Relaxed structures: amorphous SiO2/HfO2 with an oxide layer of 75% Mo and 25% Ga

Each slab has the added oxide between SiO2 below and HfO2 above. Learned potentials melted, quenched and relaxed it. DFT then relaxed only its middle, for up to 12 steps.

A slab (Ga2Hf24Mo6O117Si24), relaxed in r2SCAN:
173
Lattice="10.5 0 0 0 10.5 0 0 0 30" pbc="T T F"
O 6.931 1.698 5.055
O 6.355 4.455 5.285
O 7.755 9.486 5.279
O 8.863 3.273 5.404
O 6.727 7.056 5.554
O 9.401 7.14 5.642
Si 7.271 3.165 5.699
Si 6.895 0.259 5.857
O 0.881 2.665 5.892
Si 8.002 7.991 5.941
O 5.298 10.439 5.859
O 4.234 6.1 5.969
Si 5.842 5.8 6.1
O 1.516 6.285 6.108
O 3.029 1.208 6.477
Si 10.006 3.238 6.541
O 3.01 3.944 6.5
Si 10.464 6.344 6.648
Si 2.876 5.554 6.693
Si 2.219 2.569 6.811
O 10.113 4.796 6.987
Si 4.367 0.51 7.063
O 7.133 3.147 7.312
O 7.339 0.576 7.416
O 8.03 8.326 7.526
O 6.109 5.636 7.687
O 9.803 2.257 7.86
O 5.075 1.674 7.965
O 4.183 9.731 8.025
O 10.271 7.116 8.072
Si 6.678 1.872 8.182
O 2.779 5.827 8.293
O 1.797 2.549 8.391
Si 8.895 7.682 8.731
Si 0.45 1.821 8.921
O 0.295 0.196 9.021
Si 6.346 6.308 9.147
O 5.541 7.74 9.277
O 7.932 6.563 9.384
Si 4.318 8.828 9.363
O 6.979 2.295 9.702
O 2.998 7.937 9.679
Si 2.593 6.375 9.782
O 9.329 8.681 9.912
Si 9.833 10.155 10.246
O 5.948 5.214 10.264
O 8.572 0.613 10.462
O 0.409 2.285 10.469
O 1.117 6.293 10.486
O 4.414 9.918 10.568
O 3.474 5.448 10.766
Si 7.771 1.883 11.063
Si 4.787 4.633 11.236
O 4.579 3.053 11.336
O 2.426 1.035 11.57
O 0.165 10.358 11.629
Si 0.858 1.338 11.729
O 8.679 3.109 11.696
Si 3.479 10.321 11.841
Si 0.812 6.167 12.065
O 6.854 1.43 12.275
O 2.663 8.983 12.257
O 0.131 4.763 12.469
O 10.163 7.297 12.522
Ga 5.199 1.956 12.656
O 5.21 4.988 12.784
Si 9.759 3.437 12.866
O 2.16 6.524 12.918
O 4.756 7.406 12.873
O 0.305 2.183 13.002
O 4.364 0.364 13.058
Si 3.191 7.754 13.141
O 7.636 6.904 13.546
Mo 5.988 6.261 13.902
O 9.05 3.749 14.312
Mo 9.544 7.176 14.264
O 5.023 2.591 14.437
O 3.172 8.33 14.687
O 6.675 4.757 14.818
O 0.444 6.451 14.854
O 9.496 8.711 15.081
O 2.326 2.678 15.218
O 5.348 6.998 15.326
O 6.084 9.502 15.262
Si 8.105 4.375 15.489
Mo 3.856 2.177 15.697
Mo 4.503 9.138 15.714
O 8.717 5.931 15.777
O 3.773 0.332 16.028
O 9.028 0.707 15.95
O 2.935 5.721 16.162
O 7.955 3.606 16.881
Mo 9.302 9.88 16.937
O 4.287 3.042 17.182
O 8.208 8.279 17.309
O 4.41 8.511 17.333
O 0.86 4.247 17.371
Ga 9.195 6.66 17.437
O 0.5 9.663 17.361
Mo 1.911 5.681 17.478
O 0.58 7.007 17.467
O 8.805 10.455 18.617
O 9.007 5.346 18.664
Hf 7.767 3.56 18.918
O 2.75 4.627 18.924
O 6.01 4.651 18.943
O 2.619 7.068 18.896
O 2.577 2.052 19.115
O 6.171 2.147 19.064
O 9.619 2.479 19.119
O 2.699 9.668 19.133
O 6.057 9.89 19.08
O 6.114 7.356 19.224
Hf 1.033 8.507 19.18
Hf 0.958 3.253 19.297
Hf 4.469 3.315 19.289
O 9.58 7.773 19.375
Hf 4.461 8.671 19.438
Hf 7.685 8.68 19.442
O 0.607 10.148 20.362
O 0.738 4.877 20.474
Hf 2.567 0.649 20.575
Hf 6.125 0.793 20.597
Hf 9.46 0.917 20.554
Hf 6.117 5.879 20.593
Hf 9.487 6.08 20.584
O 7.878 4.78 20.73
Hf 2.648 5.934 20.652
O 4.339 4.773 20.837
O 4.364 10.108 20.909
O 7.881 10.078 20.904
O 0.84 2.097 21.05
O 4.357 2.102 20.989
O 7.819 2.118 21.034
O 4.231 7.337 21.026
O 1.012 7.383 20.992
O 7.8 7.325 21.081
O 2.582 0.956 22.71
O 6.084 0.957 22.709
O 9.58 0.951 22.707
O 2.576 6.205 22.708
O 6.082 6.208 22.705
O 9.585 6.201 22.706
O 2.583 3.482 22.898
O 6.082 3.483 22.896
O 9.582 3.477 22.902
O 2.582 8.732 22.899
O 6.081 8.734 22.897
O 9.583 8.728 22.898
Hf 0.832 2.363 23.191
Hf 4.332 2.366 23.191
Hf 7.831 2.364 23.192
Hf 0.831 7.612 23.192
Hf 4.33 7.617 23.188
Hf 7.831 7.615 23.186
Hf 2.581 4.949 24.29
Hf 9.582 4.948 24.29
Hf 6.082 4.95 24.287
Hf 2.582 10.199 24.291
Hf 6.083 10.2 24.29
Hf 9.582 10.197 24.29
O 0.83 0.989 24.662
O 4.332 0.991 24.661
O 7.832 0.991 24.666
O 0.833 3.798 24.716
O 4.332 3.8 24.716
O 7.829 3.801 24.716
O 0.829 6.239 24.666
O 4.33 6.241 24.658
O 7.831 6.242 24.658
O 0.832 9.048 24.718
O 4.333 9.049 24.718
O 7.831 9.049 24.713

A slab (Ga2Hf24Mo6O117Si24), relaxed in r2SCAN:
173
Lattice="10.5 0 0 0 10.5 0 0 0 31" pbc="T T F"
O 0.493 5.216 5.474
O 2.573 7.153 5.662
O 10.473 7.84 5.917
O 10.097 2.412 6.077
Si 1.056 6.641 6.099
O 5.292 7.533 6.181
O 3.752 9.564 6.214
O 7.954 8.522 6.327
Si 0.107 3.94 6.466
O 7.368 5.939 6.541
Si 3.743 7.962 6.514
O 5.491 1.182 6.68
Si 6.806 7.455 6.797
O 10.063 10.273 6.804
Si 9.496 8.738 6.869
O 2.925 1.389 6.953
Si 4.159 0.345 7.106
O 8.011 1.134 7.214
Si 9.605 1.288 7.186
O 1.523 3.655 7.17
O 6.892 3.44 7.334
O 9.396 4.462 7.403
Si 6.64 1.864 7.611
Si 7.82 4.749 7.567
O 1.114 6.364 7.691
Si 2.595 2.684 7.843
O 3.295 7.754 8.078
O 3.906 3.559 8.162
O 6.683 7.696 8.409
O 9.544 8.254 8.43
O 5.128 5.672 8.63
O 4.412 10.347 8.642
O 10.08 1.79 8.68
Si 2.109 6.927 8.823
O 7.615 5.301 9.085
O 6.284 1.548 9.177
O 2.072 2.208 9.279
Si 4.027 4.717 9.283
Si 6.416 6.373 9.293
O 2.713 5.626 9.566
O 1.216 7.818 9.845
Si 5.274 0.466 9.874
Si 0.595 2.179 9.891
Si 10.092 8.032 9.934
O 0.386 3.606 10.672
O 4.448 4.114 10.712
O 9.419 6.744 10.688
O 6.095 6.716 10.799
O 6.051 9.84 10.769
O 4.259 1.194 10.899
O 9.693 9.297 10.87
O 0.649 1.042 11.019
Si 0.821 4.033 12.204
Si 4.024 4.251 12.27
Si 9.26 6.436 12.29
O 2.396 4.52 12.372
Si 6.171 6.547 12.39
Si 6.255 9.615 12.384
Si 4.083 1.238 12.51
Si 9.392 9.394 12.474
Si 0.965 1.095 12.607
O 10.296 5.224 12.67
O 7.709 6.054 12.702
O 7.841 9.868 12.721
O 2.551 0.804 12.896
O 5.003 5.467 12.858
O 5.913 8.087 12.895
O 4.325 2.799 12.969
O 9.613 7.862 13.028
O 5.225 0.196 13.094
O 0.65 2.644 13.079
O 10.439 10.448 13.18
O 2.829 8.22 14.547
O 0.984 6.289 15.51
O 8.281 7.691 15.66
O 7.558 3.424 15.819
Mo 2.473 7.275 15.885
O 1.071 1.264 16.242
O 3.945 6.322 16.393
O 10.219 3.803 16.777
O 4.963 2.348 16.996
Ga 0.106 5.668 17.027
O 8.722 5.55 17.214
Mo 8.224 3.788 17.288
Mo 8.476 8.033 17.288
O 2.003 8.324 17.256
O 8.565 9.826 17.34
O 9.011 1.995 17.527
Mo 0.558 2.191 17.535
O 6.337 4.743 17.702
O 4.625 8.573 17.739
O 10.101 7.53 17.954
O 1.955 3.061 18.128
O 1.485 5.721 18.209
Hf 4.95 6.447 18.204
O 6.946 7.559 18.238
Mo 5.279 3.309 18.327
O 6.221 0.331 18.483
O 3.966 4.487 18.53
O 3.431 0.728 18.681
Hf 8.162 0.652 18.832
Mo 4.651 9.939 18.847
O 7.276 2.854 18.95
O 0.291 0.973 19.005
Hf 1.591 7.634 19.219
O 3.388 6.666 19.567
O 10.438 3.743 19.712
Hf 1.842 4.471 19.829
O 2.912 9.175 19.751
O 5.092 2.507 20.037
O 5.753 6.183 20.029
O 8.195 9.383 19.982
O 8.379 5.974 20.086
Hf 1.868 0.344 20.227
O 0.537 9.117 20.379
O 5.333 9.306 20.421
Hf 7.283 7.531 20.46
O 0.86 6.301 20.607
O 2.081 2.415 20.69
O 8.667 1.255 20.817
Hf 7.034 2.713 21.193
Hf 10.32 2.59 21.369
O 3.351 4.474 21.354
Hf 9.675 5.688 21.5
Hf 4.403 6.217 21.54
Hf 9.535 9.633 21.5
O 3.356 0.501 21.709
Hf 3.984 2.517 21.724
O 8.663 3.802 21.734
O 8.979 7.725 21.84
Ga 4.115 9.313 21.882
O 0.532 0.665 21.95
O 6.055 1.195 22.039
O 5.844 4.066 22.052
O 0.727 4.251 22.092
O 6.075 7.546 22.098
O 3.262 7.74 22.089
O 4.764 2.491 23.67
O 10.016 2.485 23.66
O 4.764 5.987 23.67
O 10.013 5.984 23.661
O 4.764 9.487 23.668
O 10.015 9.484 23.664
O 2.045 2.482 23.864
O 7.295 2.483 23.855
O 2.045 5.985 23.866
O 7.291 5.981 23.862
O 2.044 9.483 23.867
O 7.294 9.483 23.854
Hf 0.931 0.733 24.149
Hf 6.179 0.733 24.145
Hf 0.932 4.233 24.146
Hf 0.931 7.732 24.149
Hf 6.179 7.733 24.148
Hf 6.177 4.231 24.153
Hf 8.767 2.481 25.245
Hf 8.768 5.98 25.247
Hf 8.765 9.481 25.246
Hf 3.517 2.483 25.256
Hf 3.517 5.983 25.257
Hf 3.518 9.483 25.255
O 4.814 0.737 25.622
O 10.062 0.736 25.62
O 4.814 4.234 25.632
O 10.063 4.231 25.617
O 4.816 7.736 25.626
O 10.063 7.729 25.62
O 2.372 0.733 25.681
O 7.621 0.731 25.669
O 2.371 4.234 25.676
O 7.622 4.229 25.675
O 2.373 7.734 25.68
O 7.622 7.734 25.669

A slab (Ga2Hf24Mo6O117Si24), relaxed in r2SCAN:
173
Lattice="10.5 0 0 0 10.5 0 0 0 30" pbc="T T F"
O 1.396 0.926 5.11
O 4.021 1.155 5.152
O 2.792 8.955 5.157
O 6.609 2.054 5.305
O 0.823 3.657 5.415
Si 2.76 0.124 5.57
O 9.337 1.757 5.557
O 4.261 6.503 5.607
O 4.731 3.863 5.68
Si 0.438 2.083 5.8
Si 5.057 2.26 5.838
O 1.676 6.366 6.004
Si 2.963 7.455 5.987
O 9.622 5.495 6.216
Si 7.914 2.068 6.31
Si 0.707 5.04 6.354
Si 5.08 5.308 6.405
O 6.716 5.609 6.418
O 8.079 3.522 7.014
Si 8.201 5.135 6.987
O 2.84 0.066 7.189
O 0.707 1.94 7.382
O 7.493 1.018 7.501
O 5.08 1.998 7.451
O 3.342 8.028 7.465
O 5.368 9.921 7.764
O 1.086 4.467 7.866
O 4.499 5.243 7.934
Si 3.788 9.513 7.958
Si 6.01 0.874 8.18
O 8.447 5.785 8.444
Si 0.792 3.009 8.585
Si 4.099 5.891 9.329
O 9.833 3.083 9.382
O 2.13 2.713 9.469
O 2.552 6.332 9.501
O 3.752 9.414 9.586
O 5.072 7.105 9.707
O 5.841 0.965 9.761
O 0.058 6.026 10.034
Si 8.963 6.075 9.962
O 4.258 4.591 10.258
O 7.083 2.936 10.453
O 8.37 7.47 10.489
Si 4.785 8.509 10.482
Si 8.7 3.128 10.573
Si 3.109 3.478 10.56
Si 1.526 5.915 10.689
O 6.272 9.076 10.773
Si 5.785 2.001 11.012
O 8.559 4.779 11.008
O 4.169 2.385 11.137
O 1.939 4.43 11.266
Si 7.747 8.749 11.328
O 8.697 10.075 11.276
O 9.291 2.135 11.695
O 1.614 7.025 11.841
O 4.021 8.269 11.864
Si 9.339 0.629 12.381
O 6.165 1.538 12.48
O 6.04 5.889 12.636
O 0.373 0.178 12.745
Si 2.828 7.611 12.725
Ga 7.64 5.076 12.87
O 7.669 8.304 12.876
O 9.001 6.079 13.424
O 3.5 6.317 13.465
O 10.211 8.33 13.572
O 2.221 8.825 13.603
O 8.524 0.716 13.758
Si 8.819 7.612 13.78
Si 0.763 9.513 13.838
Ga 7.184 1.914 13.938
Si 5.074 6.221 13.889
O 7.556 3.741 14.103
O 5.275 7.751 14.522
O 5.414 5.119 15.042
O 8.336 7.832 15.328
O 0.643 9.998 15.359
O 3.921 10.197 15.42
O 3.537 2.495 15.621
O 6.56 2.097 15.675
Mo 6.736 4.225 16.124
Mo 4.416 8.454 16.053
O 3.054 7.506 16.176
O 7.701 5.588 16.451
Mo 3.564 1.123 16.578
O 6.936 9.744 16.614
O 5.937 7.327 16.833
Mo 7.534 8.153 16.921
O 9.024 0.867 17.099
Hf 0.163 10.354 17.232
O 1.927 1.006 17.341
O 8.092 3.326 17.377
O 5.541 4.015 17.445
Hf 7.192 1.407 17.468
O 4.96 1.264 17.678
O 9.19 8.73 17.721
O 4.615 9.151 17.707
O 1.629 4.284 18.023
O 1.539 8.96 18.177
O 7.1 7.93 19.017
O 6.886 2.442 19.275
O 3.333 2.584 19.335
O 9.904 5.446 19.258
O 7.002 10.413 19.33
O 10.241 0.118 19.352
Hf 8.702 3.852 19.406
O 6.942 5.003 19.448
O 0.135 2.862 19.506
O 3.6 5.017 19.486
O 3.46 7.791 19.507
Mo 1.85 3.694 19.564
Hf 5.245 3.776 19.562
Hf 5.266 9.043 19.641
O 3.394 10.199 19.659
Hf 8.768 9.063 19.769
Mo 1.932 8.819 19.877
O 0.098 8.173 19.983
Hf 6.965 1.178 20.946
Hf 10.42 1.267 20.949
Hf 3.616 6.315 20.948
Hf 7.026 6.297 20.949
Hf 10.37 6.363 20.919
Hf 3.475 1.174 20.986
O 8.682 2.335 20.97
O 5.356 7.495 21
O 5.182 2.289 21.072
O 1.599 4.868 21.121
O 8.597 7.533 21.149
O 1.751 2.17 21.221
O 1.846 7.363 21.22
O 1.608 10.08 21.344
O 5.268 4.947 21.4
O 8.694 4.955 21.416
O 5.293 10.222 21.362
O 8.672 10.292 21.422
O 10.455 0.805 23.048
O 3.463 6.054 23.049
O 6.957 6.056 23.049
O 10.46 6.056 23.048
O 3.465 0.805 23.05
O 6.955 0.806 23.051
O 3.462 3.524 23.239
O 6.964 3.526 23.241
O 10.46 3.525 23.237
O 3.459 8.776 23.248
O 6.953 8.775 23.25
O 10.455 8.777 23.251
Hf 1.711 4.639 23.526
Hf 5.212 4.642 23.526
Hf 8.711 4.64 23.527
Hf 1.707 9.887 23.532
Hf 5.207 9.892 23.537
Hf 8.704 9.889 23.534
Hf 3.459 2.053 24.633
Hf 6.959 2.054 24.635
Hf 10.457 2.053 24.631
Hf 3.458 7.3 24.637
Hf 6.954 7.3 24.638
Hf 10.456 7.299 24.637
O 1.707 0.753 25.004
O 5.208 0.757 25.014
O 8.705 0.754 25.007
O 1.707 6 25.004
O 5.208 6.002 25.008
O 8.708 6.002 25.006
O 1.708 3.195 25.051
O 5.21 3.2 25.052
O 8.712 3.198 25.057
O 1.707 8.443 25.06
O 5.204 8.447 25.066
O 8.703 8.444 25.062

A slab (Ga2Hf24Mo6O117Si24), relaxed in r2SCAN:
173
Lattice="10.5 0 0 0 10.5 0 0 0 30" pbc="T T F"
O 1.267 0.123 5.1
O 0.49 7.967 5.205
O 6.557 0.323 5.295
O 2.345 2.781 5.272
O 9.202 10.196 5.341
O 3.813 0.568 5.412
O 9.549 5.747 5.593
Si 2.338 1.19 5.73
O 5.148 8.707 5.701
Si 0.176 9.542 5.672
O 1.743 5.409 5.758
O 7.135 4.186 5.918
O 4.388 4.452 5.985
Si 0.481 6.482 5.991
O 7.004 6.656 6.014
Si 5.132 10.328 5.957
Si 2.765 4.144 6.127
Si 7.849 10.387 6.226
Si 8.097 5.47 6.294
Si 6.256 7.944 6.633
Si 5.749 4.013 6.809
O 7.51 8.94 6.896
O 1.971 1.234 7.313
O 0.181 9.492 7.287
O 5.652 2.505 7.363
O 7.8 0.941 7.487
O 5.297 0.058 7.583
O 0.517 6.892 7.565
O 2.685 3.723 7.698
O 8.501 5.274 7.869
O 5.387 7.601 7.963
Si 6.307 1.23 8.134
O 5.978 4.854 8.199
Si 2.272 2.344 8.443
Si 0.326 8.301 8.355
Si 7.371 5.154 8.998
O 1.615 8.628 9.29
O 3.35 1.67 9.427
O 1.025 2.803 9.367
O 9.569 8.107 9.403
Si 5.421 7.194 9.508
O 6.341 1.368 9.736
O 4.107 6.293 9.84
O 6.857 6.449 9.819
O 8.104 4.188 10.005
O 5.51 8.388 10.617
O 2.006 4.882 10.814
Si 1.265 3.412 10.858
Si 1.763 8.865 10.898
Si 3.224 1.222 10.995
Si 9.438 8.156 11.035
Si 3.087 6.057 11.084
O 2.594 10.218 11.172
Si 8.679 3.51 11.338
Si 6.313 1.766 11.394
O 8.007 2.094 11.384
O 10.279 3.526 11.454
O 2.442 7.488 11.492
O 8.008 8.776 11.506
O 0.254 8.987 11.527
O 4.685 1.298 11.594
O 5.913 3.495 11.567
O 2.198 2.339 11.655
O 9.486 6.696 11.751
Si 6.506 8.286 11.907
O 4.073 5.502 12.307
O 6.503 6.722 12.453
O 8.217 4.572 12.572
Mo 5.828 4.984 12.584
O 6.62 1.136 12.926
Si 9.295 5.769 13.063
O 5.897 9.147 13.113
O 0.227 5.22 13.512
Si 6.312 10.472 13.946
O 5.823 4.496 14.169
O 8.58 6.478 14.363
O 7.652 10.043 14.798
Ga 1.062 4.726 15.007
O 5.271 0.415 15.106
O 4.036 7.976 15.124
O 2.714 5.429 15.209
O 10.297 0.473 15.332
O 0.715 3.024 15.506
O 3.481 2.354 15.829
O 9.698 8.28 15.837
Mo 9.099 9.939 15.916
Mo 3.798 6.605 16.074
Mo 8.972 6.254 16.218
O 6.367 2.665 16.382
O 0.119 5.673 16.391
Mo 4.857 1.628 16.485
O 8 4.804 16.454
O 5.408 5.845 16.458
Mo 0.9 2.384 17.213
O 1.476 0.801 17.441
Hf 6.152 4.373 17.573
O 3.191 7.078 17.64
O 8.681 10.443 17.576
O 8.447 7.048 17.699
O 4.469 0.446 17.8
O 2.007 3.473 18.01
O 4.722 3.05 18.063
O 9.879 2.516 18.225
O 7.346 4.753 19.18
O 4.888 5.335 19.245
O 4.853 8.658 19.49
O 7.545 8.728 19.528
O 10.058 8.749 19.506
O 2.349 8.79 19.505
Hf 3.541 3.673 19.603
O 9.888 5.286 19.576
O 2.337 5.362 19.636
Hf 3.693 10.348 19.599
O 2.839 1.723 19.726
Hf 8.72 10.392 19.69
O 7.663 1.739 19.764
Hf 8.878 3.47 19.8
Hf 3.621 7.039 19.799
Hf 8.957 7.107 19.79
O 10.456 0.354 20.697
O 5.255 0.221 20.872
O 5.224 3.307 20.889
O 0.004 3.296 20.978
Hf 6.231 5.159 20.971
Hf 0.927 5.264 21.023
Hf 6.228 8.747 21.002
Hf 1.013 8.808 20.977
Hf 1.348 1.744 21.095
Ga 6.319 1.759 21.149
O 5.118 6.897 21.246
O 7.647 6.857 21.34
O 10.402 7.049 21.278
O 2.453 3.573 21.48
O 7.764 3.703 21.513
O 2.394 7.098 21.471
O 7.737 10.307 21.508
O 2.429 10.425 21.493
O 1.273 1.742 23.12
O 6.519 1.748 23.126
O 1.265 5.246 23.124
O 6.517 5.242 23.111
O 1.266 8.737 23.126
O 6.519 8.738 23.119
O 3.797 1.74 23.319
O 9.046 1.745 23.314
O 3.791 5.242 23.313
O 9.044 5.245 23.323
O 3.794 8.74 23.314
O 9.045 8.746 23.327
Hf 2.681 3.491 23.604
Hf 7.93 3.495 23.604
Hf 2.676 6.992 23.608
Hf 7.932 6.994 23.604
Hf 2.682 10.491 23.605
Hf 7.933 10.495 23.61
Hf 0.017 1.744 24.703
Hf 5.265 1.742 24.709
Hf 0.015 5.243 24.712
Hf 5.267 5.241 24.696
Hf 0.017 8.743 24.713
Hf 5.265 8.739 24.701
O 9.37 0 25.138
O 1.31 3.495 25.076
O 4.119 3.493 25.13
O 6.559 3.498 25.076
O 9.368 3.492 25.133
O 1.309 6.994 25.086
O 4.118 6.991 25.128
O 6.558 6.988 25.072
O 9.367 6.995 25.138
O 1.31 10.493 25.076
O 4.119 10.49 25.132
O 6.559 10.491 25.077

A slab (Ga2Hf24Mo6O117Si24), relaxed in r2SCAN:
173
Lattice="10.5 0 0 0 10.5 0 0 0 31" pbc="T T F"
O 7.506 3.908 5.461
O 10.264 2.8 5.738
O 5.923 6.235 5.651
Si 8.931 3.667 6.247
Si 6.281 4.722 6.222
O 4.933 3.802 6.294
O 3.517 6.931 6.279
O 5.306 8.948 6.293
O 1.143 0.468 6.368
O 2.437 2.69 6.375
Si 5.055 7.336 6.516
O 4.754 1.205 6.586
O 9.44 5.187 6.557
Si 0.943 2.064 6.654
O 1.452 8.335 6.774
Si 3.985 2.627 6.923
O 1.377 5.684 7.099
Si 2.263 7.018 7.283
Si 4.836 10.209 7.251
Si 1.723 9.815 7.353
O 8.547 2.899 7.63
O 6.855 5.044 7.711
O 3.308 9.922 7.678
Si 10.419 5.594 7.778
O 5.298 7.05 8.103
O 0.447 2.175 8.223
O 3.798 2.827 8.527
O 10.167 6.987 8.555
O 5.816 10.239 8.557
Si 6.586 6.3 8.696
Si 9.658 3 8.808
O 7.691 7.498 8.761
O 1.031 9.946 8.775
O 2.628 7.058 8.863
O 10.247 4.505 8.96
Si 9.065 7.569 9.601
Si 3.574 2.376 10.05
O 6.511 5.55 10.106
O 9.549 9.018 10.09
Si 5.313 10.274 10.106
O 4.028 0.814 10.2
O 8.941 2.581 10.21
Si 0.602 9.485 10.263
O 5.201 8.675 10.415
Si 2.46 6.953 10.468
O 2.049 2.715 10.6
O 1.951 5.429 10.707
O 1.471 8.206 10.829
O 4.173 3.624 10.969
O 8.77 6.729 10.96
O 0.655 0.206 11.313
O 6.195 0.277 11.377
Si 2.61 4.093 11.37
Si 7.466 5.848 11.374
O 3.75 6.986 11.493
Si 8.842 2.994 11.8
Si 5.128 7.785 11.789
O 8.169 4.482 11.895
O 6.398 6.793 12.226
O 10.366 2.647 12.322
Si 0.438 1.129 12.628
O 7.928 2.122 12.833
O 2.443 4.212 12.938
Si 5.707 10.414 12.906
O 5.07 8.908 12.962
O 4.536 0.943 13.367
O 1.859 1.225 13.407
O 9.763 0.435 13.539
O 7.048 10.411 13.801
Si 8.276 0.965 13.939
O 0.617 8.564 13.991
O 0.505 5.82 14.163
Si 3.227 1.297 14.256
O 7.489 4.524 14.368
O 8.518 7.218 14.627
Hf 1.99 4.266 14.833
Mo 10.394 7.301 14.821
O 3.383 2.749 15.051
O 0.456 3.258 15.44
Mo 7.523 5.8 15.441
O 8.278 1.286 15.539
O 3.229 0.441 15.638
O 5.809 5.945 15.877
O 2.42 5.689 16.083
O 5.601 1.864 16.609
O 0.26 7.378 16.624
O 8.704 5.125 16.667
O 4.994 8.457 16.671
Ga 9.962 3.688 16.835
Mo 3.962 1.694 16.936
O 9.855 10.226 17.183
O 7.473 7.163 17.305
Mo 8.526 0.739 17.355
Mo 5.589 7.185 17.568
O 9.023 2.49 17.797
O 3.322 3.197 17.766
O 7.156 10.157 17.772
O 0.347 4.928 17.929
Hf 2.125 6.385 17.894
O 4.242 6.015 18.009
O 3.746 0.418 18.165
Hf 9.376 6.901 18.211
O 2.923 8.357 18.409
O 0.662 7.012 19.309
O 5.8 7.843 19.294
O 5.389 2.49 19.409
O 8.547 0.635 19.525
O 8.795 8.319 19.468
Hf 4.123 3.995 19.579
Mo 3.475 9.56 19.614
O 2.367 5.322 19.662
O 8.831 5.725 19.744
Hf 0.302 4.491 19.93
Hf 7.21 9.591 19.884
O 5.803 5.13 19.977
O 5.236 10.245 19.997
O 1.968 10.376 19.967
O 1.257 2.813 20.062
O 9.169 3.416 20.496
Ga 7.476 4.351 20.585
O 3.584 8.209 20.917
Hf 5.364 1.599 21.196
O 3.672 2.902 21.213
Hf 1.981 1.513 21.338
Hf 8.809 1.609 21.268
Hf 5.503 6.791 21.252
Hf 1.818 6.976 21.274
Hf 8.995 7.229 21.327
O 7.167 8.193 21.431
O 7.009 2.82 21.505
O 7.183 0.325 21.673
O 0.321 5.53 21.693
O 0.25 8.119 21.656
O 3.675 0.404 21.799
O 0.133 0.794 21.793
O 7.308 5.734 21.834
O 3.772 5.834 21.777
O 1.953 1.609 23.427
O 5.454 1.613 23.427
O 8.954 1.608 23.428
O 1.952 6.857 23.411
O 5.449 6.861 23.41
O 8.956 6.857 23.414
O 1.953 4.327 23.611
O 5.455 4.332 23.614
O 8.957 4.327 23.61
O 1.952 9.582 23.618
O 5.454 9.586 23.621
O 8.952 9.582 23.618
Hf 0.203 0.196 23.91
Hf 3.703 0.196 23.909
Hf 7.204 0.198 23.911
Hf 0.205 5.444 23.893
Hf 3.703 5.443 23.892
Hf 7.207 5.444 23.89
Hf 1.954 2.859 25.009
Hf 5.455 2.861 25.009
Hf 8.956 2.862 25.008
Hf 1.952 8.103 25
Hf 5.452 8.104 25
Hf 8.953 8.105 25.001
O 0.206 1.562 25.386
O 3.704 1.562 25.384
O 7.204 1.564 25.386
O 0.203 4.006 25.427
O 3.702 4.005 25.425
O 7.207 4.006 25.424
O 0.206 6.808 25.37
O 3.701 6.807 25.368
O 7.201 6.809 25.364
O 0.201 9.249 25.431
O 3.701 9.248 25.429
O 7.204 9.25 25.433
